Relaxed surfaces of NiRhGe2 (Pmc21)

Miller indices refer to the conventional cell with roughly a = 3.4 Å, b = 6.2 Å, c = 5.6 Å. A slab's termination, or an adsorbate's site, needn't be the most stable one. Unless it was free, the lattice is the bulk crystal's, which may come from another functional.

A (110) slab (12 Ge, 6 Ni and 6 Rh atoms), relaxed in r2SCAN:
24
Lattice="5.5288 0 0 0 6.9746 0 0 0 22.2092" pbc="T T F"
Ge 4.521 3.361 7.427
Ge 3.769 6.92 7.394
Rh 2.725 4.815 8.038
Ni 5.479 1.33 8.159
Rh 5.456 5.462 8.337
Ni 2.869 1.924 8.37
Ge 1.092 3.301 9.007
Ge 1.672 6.951 9.07
Ge 4.445 1.697 10.212
Ge 3.783 5.282 10.174
Rh 2.734 3.174 11.029
Ni 5.507 6.701 10.992
Ni 2.742 0.273 11.217
Rh 5.498 3.8 11.18
Ge 1.019 1.692 12.035
Ge 1.681 5.278 11.997
Ge 4.436 0.023 13.139
Ge 3.856 3.673 13.202
Ni 0.105 5.051 13.839
Rh 2.692 1.513 13.872
Ni 2.714 5.645 14.05
Rh 5.489 2.159 14.172
Ge 1.004 0.054 14.816
Ge 1.757 3.614 14.783

A (110) slab with CO added as an adsorbate (1 C, 12 Ge, 6 Ni, 1 O and 6 Rh atoms), relaxed in r2SCAN with the first 14 atoms held:
26
Lattice="5.5288 0 0 0 6.9746 0 0 0 22.2092" pbc="T T F"
Ge 3.769 6.92 6.144
Ge 4.521 3.361 6.177
Rh 2.725 4.815 6.788
Ni 5.479 1.33 6.909
Ni 2.869 1.924 7.12
Rh 5.456 5.462 7.087
Ge 1.092 3.301 7.757
Ge 1.672 6.951 7.82
Ge 3.783 5.282 8.924
Ge 4.445 1.697 8.962
Ni 5.507 6.701 9.742
Rh 2.734 3.174 9.779
Rh 5.498 3.8 9.93
Ni 2.742 0.273 9.967
Ge 1.691 5.279 10.731
Ge 1.004 1.699 10.84
Ge 4.441 0.079 11.87
Ge 3.898 3.684 11.916
Rh 2.692 1.562 12.637
Ni 0.111 5.098 12.559
Ni 2.749 5.667 12.781
Rh 5.457 2.212 13.231
Ge 1.051 0.055 13.558
Ge 1.818 3.687 13.559
C 4.768 2.466 14.966
O 4.376 2.584 16.036

A (110) slab with CO added as an adsorbate (1 C, 12 Ge, 6 Ni, 1 O and 6 Rh atoms), relaxed in r2SCAN with the first 14 atoms held:
26
Lattice="5.5288 0 0 0 6.9746 0 0 0 22.2092" pbc="T T F"
Ge 3.769 6.92 6.144
Ge 4.521 3.361 6.177
Rh 2.725 4.815 6.788
Ni 5.479 1.33 6.909
Ni 2.869 1.924 7.12
Rh 5.456 5.462 7.087
Ge 1.092 3.301 7.757
Ge 1.672 6.951 7.82
Ge 3.783 5.282 8.924
Ge 4.445 1.697 8.962
Ni 5.507 6.701 9.742
Rh 2.734 3.174 9.779
Rh 5.498 3.8 9.93
Ni 2.742 0.273 9.967
Ge 1.671 5.284 10.745
Ge 1.028 1.698 10.819
Ge 4.406 0.059 11.843
Ge 3.846 3.694 11.917
Ni 0.055 5.1 12.563
Ni 2.721 5.661 12.784
Rh 2.777 1.599 12.907
Rh 5.475 2.177 13.129
Ge 1.002 0.032 13.573
Ge 1.67 3.758 13.646
C 3.984 1.853 14.519
O 3.923 1.811 15.68

A (110) slab (12 Ge, 6 Ni and 6 Rh atoms), relaxed in HSE06+D4 with the first 14 atoms held:
24
Lattice="5.5288 0 0 0 6.9746 0 0 0 22.2092" pbc="T T F"
Ge 3.769 6.92 6.144
Ge 4.521 3.361 6.177
Rh 2.725 4.815 6.788
Ni 5.479 1.33 6.909
Ni 2.869 1.924 7.12
Rh 5.456 5.462 7.087
Ge 1.092 3.301 7.757
Ge 1.672 6.951 7.82
Ge 3.783 5.282 8.924
Ge 4.445 1.697 8.962
Ni 5.507 6.701 9.742
Rh 2.734 3.174 9.779
Rh 5.498 3.8 9.93
Ni 2.742 0.273 9.967
Ge 1.011 1.691 10.695
Ge 1.688 5.281 10.678
Ge 4.409 0.049 11.823
Ge 3.868 3.722 11.899
Rh 2.687 1.562 12.516
Ni 0.087 5.099 12.522
Ni 2.729 5.669 12.735
Rh 5.479 2.182 12.807
Ge 1.727 3.634 13.336
Ge 1.017 0.099 13.384

A (110) slab with CO added as an adsorbate (1 C, 12 Ge, 6 Ni, 1 O and 6 Rh atoms), relaxed in HSE06+D4 with the first 14 atoms held:
26
Lattice="5.5288 0 0 0 6.9746 0 0 0 22.2092" pbc="T T F"
Ge 3.769 6.92 6.144
Ge 4.521 3.361 6.177
Rh 2.725 4.815 6.788
Ni 5.479 1.33 6.909
Ni 2.869 1.924 7.12
Rh 5.456 5.462 7.087
Ge 1.092 3.301 7.757
Ge 1.672 6.951 7.82
Ge 3.783 5.282 8.924
Ge 4.445 1.697 8.962
Ni 5.507 6.701 9.742
Rh 2.734 3.174 9.779
Rh 5.498 3.8 9.93
Ni 2.742 0.273 9.967
Ge 1.698 5.283 10.659
Ge 0.995 1.7 10.754
Ge 4.421 0.118 11.8
Ge 3.897 3.75 11.857
Rh 2.693 1.623 12.529
Ni 0.105 5.152 12.478
Ni 2.765 5.708 12.71
Rh 5.451 2.256 13.091
Ge 1.053 0.115 13.381
Ge 1.793 3.72 13.396
C 4.755 2.532 14.818
O 4.342 2.672 15.87
